Relaxed surfaces of AlFeV10 (P-3m1)

Miller indices refer to the conventional cell with roughly a = 4.2 Å, c = 10.3 Å. A slab's termination, or an adsorbate's site, needn't be the most stable one. Unless it was free, the lattice is the bulk crystal's, which may come from another functional.

A (0001) slab with Fe3V8 beyond the crystal's formula (2 Al, 5 Fe and 28 V atoms, net moment 0.1 μB), relaxed in r2SCAN:
35
Lattice="4.2343 0 0 -2.1172 3.6671 0 0 0 43.5839" pbc="T T F"
V 0 2.445 7.359
Fe 2.117 1.222 8.185
V 0 0 8.811
V 0 2.445 9.722
V 2.117 1.222 10.559
Fe 0 0 11.405
V 0 2.445 12.283
V 2.117 1.222 13.085
V 0 0 13.943
V 0 2.445 14.892
V 2.117 1.222 15.643
Al 0 0 16.624
V 0 2.445 17.628
V 2.117 1.222 18.344
V 0 0 19.303
V 0 2.445 20.142
V 2.117 1.222 20.955
Fe 0 0 21.792
V 0 2.445 22.628
V 2.117 1.222 23.442
V 0 0 24.281
V 0 2.445 25.24
V 2.117 1.222 25.955
Al 0 0 26.959
V 0 2.445 27.941
V 2.117 1.222 28.692
V 0 0 29.641
V 0 2.445 30.499
V 2.117 1.222 31.3
Fe 0 0 32.179
V 0 2.445 33.025
V 2.117 1.222 33.861
V 0 0 34.773
Fe 0 2.445 35.399
V 2.117 1.222 36.225

A (0001) slab with Fe4V18 beyond the crystal's formula (4 Al, 8 Fe and 58 V atoms, net moment 5.4 μB), relaxed in r2SCAN:
70
Lattice="4.2343 0 0 0 7.3341 0 0 0 43.5839" pbc="T T F"
V 0 2.264 7.402
V 2.117 6.299 7.412
V 0 4.888 8.143
Fe 2.117 1.2 8.275
V 2.117 3.668 8.911
V 0 7.315 8.957
V 0 2.442 9.726
V 2.117 6.111 9.755
V 2.117 1.214 10.6
V 0 4.886 10.594
Fe 2.117 3.671 11.411
Fe 0 7.328 11.421
V 0 2.421 12.238
V 2.117 6.131 12.265
V 2.117 1.231 13.104
V 0 4.882 13.07
V 0 0.004 13.94
V 2.117 3.664 13.92
V 0 2.446 14.886
V 2.117 6.111 14.885
V 2.117 1.223 15.63
V 0 4.89 15.611
Al 2.117 3.669 16.608
Al 0 7.333 16.618
V 0 2.447 17.612
V 2.117 6.11 17.612
V 2.117 1.223 18.343
V 0 4.89 18.34
V 0 0 19.296
V 2.117 3.668 19.293
V 0 2.445 20.138
V 2.117 6.112 20.138
V 2.117 1.223 20.951
V 0 4.889 20.952
Fe 0 0 21.792
Fe 2.117 3.667 21.792
V 0 2.445 22.632
V 2.117 6.112 22.633
V 2.117 1.222 23.446
V 0 4.889 23.446
V 0 0 24.288
V 2.117 3.666 24.29
V 0 2.444 25.244
V 2.117 6.111 25.24
V 2.117 1.224 25.972
V 0 4.887 25.972
Al 0 0.002 26.966
Al 2.117 3.665 26.976
V 0 2.444 27.973
V 2.117 6.111 27.954
V 2.117 1.223 28.699
V 0 4.888 28.698
V 0 7.33 29.644
V 2.117 3.67 29.664
V 0 2.452 30.514
V 2.117 6.103 30.48
V 2.117 1.203 31.319
V 0 4.913 31.346
Fe 0 0.006 32.163
Fe 2.117 3.663 32.173
V 0 2.448 32.99
V 2.117 6.12 32.984
V 2.117 1.223 33.829
V 0 4.892 33.858
V 0 0.019 34.627
V 2.117 3.666 34.673
Fe 2.117 6.135 35.309
V 0 2.446 35.441
V 2.117 1.035 36.172
V 0 5.07 36.182

A (0001) slab with Al2Fe beyond the crystal's formula (4 Al, 3 Fe and 20 V atoms, net moment 3.9 μB), relaxed in r2SCAN:
27
Lattice="4.2343 0 0 -2.1172 3.6671 0 0 0 36.9221" pbc="T T F"
Al 2.117 1.222 7.263
Fe 0 0 8.188
V 0 2.445 8.639
V 2.117 1.222 9.769
V 0 0 10.582
V 0 2.445 11.572
V 2.117 1.222 12.315
Al 0 0 13.282
V 0 2.445 14.268
V 2.117 1.222 15.039
V 0 0 15.976
V 0 2.445 16.812
V 2.117 1.222 17.625
Fe 0 0 18.461
V 0 2.445 19.297
V 2.117 1.222 20.11
V 0 0 20.946
V 0 2.445 21.883
V 2.117 1.222 22.654
Al 0 0 23.64
V 0 2.445 24.608
V 2.117 1.222 25.351
V 0 0 26.34
V 0 2.445 27.153
V 2.117 1.222 28.283
Fe 0 0 28.734
Al 0 2.445 29.659

A (0001) slab with Al2Fe2V2 beyond the crystal's formula (6 Al, 6 Fe and 42 V atoms, net moment 1.9 μB), relaxed in r2SCAN:
54
Lattice="4.2343 0 0 0 7.3341 0 0 0 36.9221" pbc="T T F"
V 2.117 1.218 7.251
Al 0 4.9 7.271
Fe 0 0.043 8.16
Fe 2.117 3.651 8.182
V 2.117 6.068 8.736
V 0 2.497 8.823
V 2.117 1.218 9.683
V 0 4.901 9.785
V 0 0.008 10.592
V 2.117 3.659 10.616
V 0 2.436 11.547
V 2.117 6.12 11.564
V 2.117 1.219 12.302
V 0 4.896 12.329
Al 0 0.006 13.282
Al 2.117 3.664 13.288
V 0 2.444 14.276
V 2.117 6.115 14.278
V 2.117 1.225 15.025
V 0 4.889 15.032
V 0 0.001 15.973
V 2.117 3.668 15.975
V 0 2.446 16.813
V 2.117 6.112 16.812
V 2.117 1.223 17.625
V 0 4.89 17.623
Fe 0 0 18.461
Fe 2.117 3.667 18.461
V 0 2.445 19.299
V 2.117 6.111 19.297
V 2.117 1.222 20.11
V 0 4.889 20.109
V 2.117 3.666 20.948
V 0 7.333 20.949
V 0 2.445 21.891
V 2.117 6.11 21.897
V 2.117 1.219 22.644
V 0 4.89 22.646
Al 2.117 3.67 23.635
Al 0 7.328 23.64
V 0 2.438 24.593
V 2.117 6.115 24.62
V 2.117 1.215 25.358
V 0 4.898 25.375
V 2.117 3.675 26.306
V 0 7.326 26.33
V 0 2.433 27.137
V 2.117 6.116 27.24
V 0 4.837 28.099
V 2.117 1.266 28.186
Fe 2.117 3.683 28.74
Fe 0 7.291 28.762
Al 0 2.434 29.651
V 2.117 6.116 29.671

A (0001) slab with Al beyond the crystal's formula (3 Al, 2 Fe and 20 V atoms), relaxed in r2SCAN:
25
Lattice="4.2343 0 0 -2.1172 3.6671 0 0 0 35.2442" pbc="T T F"
Al 0 0 7.427
V 0 2.445 8.48
V 2.117 1.222 8.914
V 0 0 10.013
V 0 2.445 10.81
V 2.117 1.222 11.662
Fe 0 0 12.456
V 0 2.445 13.292
V 2.117 1.222 14.096
V 0 0 14.948
V 0 2.445 15.91
V 2.117 1.222 16.618
Al 0 0 17.622
V 0 2.445 18.626
V 2.117 1.222 19.334
V 0 0 20.296
V 0 2.445 21.148
V 2.117 1.222 21.952
Fe 0 0 22.788
V 0 2.445 23.582
V 2.117 1.222 24.433
V 0 0 25.231
V 0 2.445 26.33
V 2.117 1.222 26.765
Al 0 0 27.817

A (0001) slab (4 Al, 4 Fe and 40 V atoms), relaxed in r2SCAN:
48
Lattice="4.2343 0 0 0 7.3341 0 0 0 35.2442" pbc="T T F"
Al 0 7.328 7.467
V 0 2.581 8.321
V 2.117 5.983 8.346
V 2.117 1.16 9.016
V 0 4.981 9.176
V 2.117 3.641 9.891
V 0 0.043 10.018
V 0 2.453 10.73
V 2.117 6.13 10.796
V 2.117 1.254 11.623
V 0 4.884 11.653
Fe 0 0.019 12.45
Fe 2.117 3.664 12.433
V 0 2.435 13.277
V 2.117 6.13 13.281
V 2.117 1.228 14.103
V 0 4.887 14.09
V 2.117 3.663 14.928
V 0 -0.001 14.954
V 0 2.446 15.903
V 2.117 6.107 15.9
V 2.117 1.218 16.629
V 0 4.893 16.622
Al 0 0 17.633
Al 2.117 3.667 17.612
V 0 2.448 18.615
V 2.117 6.108 18.623
V 2.117 1.221 19.342
V 0 4.893 19.344
V 0 0.004 20.316
V 2.117 3.667 20.291
V 0 2.439 21.141
V 2.117 6.114 21.155
V 2.117 1.232 21.967
V 0 4.871 21.964
Fe 0 0.003 22.811
Fe 2.117 3.648 22.795
V 0 2.412 23.621
V 2.117 6.118 23.591
V 0 4.871 24.448
V 2.117 1.214 24.515
V 2.117 3.625 25.226
V 0 0.026 25.354
V 2.117 6.02 26.069
V 0 2.507 26.228
V 2.117 1.087 26.922
V 0 5.018 26.898
Al 2.117 3.674 27.776

A (0001) slab with Al2V2 beyond the crystal's formula (6 Al, 4 Fe and 42 V atoms), relaxed in r2SCAN:
52
Lattice="4.2343 0 0 0 7.3341 0 0 0 37.2467" pbc="T T F"
V 2.117 1.283 7.573
Al 2.117 3.837 8.303
Al 0 7.172 8.317
V 0 2.399 9.122
V 2.117 6.177 9.463
V 2.117 1.251 9.982
V 0 4.871 9.959
V 2.117 3.678 10.943
V 0 7.327 10.996
V 0 2.469 11.76
V 2.117 6.103 11.831
V 2.117 1.257 12.617
V 0 4.866 12.624
Fe 2.117 3.657 13.443
Fe 0 0.014 13.456
V 0 2.442 14.28
V 2.117 6.119 14.286
V 2.117 1.228 15.107
V 0 4.886 15.095
V 2.117 3.666 15.943
V 0 0.002 15.95
V 0 2.448 16.901
V 2.117 6.11 16.902
V 2.117 1.222 17.624
V 0 4.888 17.621
Al 0 -0.001 18.623
Al 2.117 3.666 18.623
V 0 2.445 19.625
V 2.117 6.111 19.622
V 2.117 1.223 20.345
V 0 4.885 20.345
V 2.117 3.666 21.303
V 0 7.331 21.296
V 2.117 6.105 22.139
V 0 2.447 22.152
V 2.117 1.214 22.96
V 0 4.891 22.966
Fe 2.117 3.676 23.804
Fe 0 7.319 23.79
V 0 2.467 24.622
V 2.117 6.076 24.629
V 2.117 1.229 25.416
V 0 4.864 25.486
V 0 0.006 26.251
V 2.117 3.655 26.304
V 0 2.462 27.288
V 2.117 6.082 27.265
V 2.117 1.156 27.784
V 0 4.934 28.125
Al 0 0.161 28.93
Al 2.117 3.496 28.944
V 2.117 6.05 29.674

A (0001) slab with Al2V4 beyond the crystal's formula (6 Al, 4 Fe and 44 V atoms, net moment 7.9 μB), relaxed in r2SCAN:
54
Lattice="4.2343 0 0 0 7.3341 0 0 0 36.9221" pbc="T T F"
V 2.117 0.907 7.273
V 0 5.352 7.256
Al 2.117 3.657 7.989
Fe 0 0.077 8.237
V 0 2.37 8.866
V 2.117 6.119 8.912
V 0 4.828 9.624
V 2.117 1.279 9.677
V 0 7.331 10.614
V 2.117 3.69 10.664
V 0 2.441 11.559
V 2.117 6.118 11.555
V 2.117 1.239 12.297
V 0 4.886 12.257
Al 0 0.002 13.278
Al 2.117 3.677 13.313
V 0 2.444 14.282
V 2.117 6.121 14.258
V 2.117 1.223 15.018
V 0 4.894 15.01
V 0 0.003 15.966
V 2.117 3.67 15.978
V 0 2.444 16.814
V 2.117 6.116 16.81
V 2.117 1.22 17.623
V 0 4.894 17.621
Fe 0 0 18.461
Fe 2.117 3.667 18.461
V 0 2.44 19.301
V 2.117 6.114 19.299
V 2.117 1.218 20.112
V 0 4.89 20.108
V 2.117 3.664 20.944
V 0 7.331 20.957
V 0 2.44 21.912
V 2.117 6.111 21.905
V 0 4.89 22.64
V 2.117 1.213 22.664
Al 2.117 3.657 23.609
Al 0 7.332 23.644
V 2.117 6.095 24.625
V 0 2.448 24.666
V 2.117 1.216 25.367
V 0 4.893 25.363
V 0 0.003 26.308
V 2.117 3.644 26.258
V 2.117 6.056 27.245
V 0 2.506 27.298
V 2.117 1.215 28.011
V 0 4.964 28.056
Fe 0 7.257 28.685
Al 2.117 3.677 28.933
V 2.117 6.427 29.65
V 0 1.982 29.666
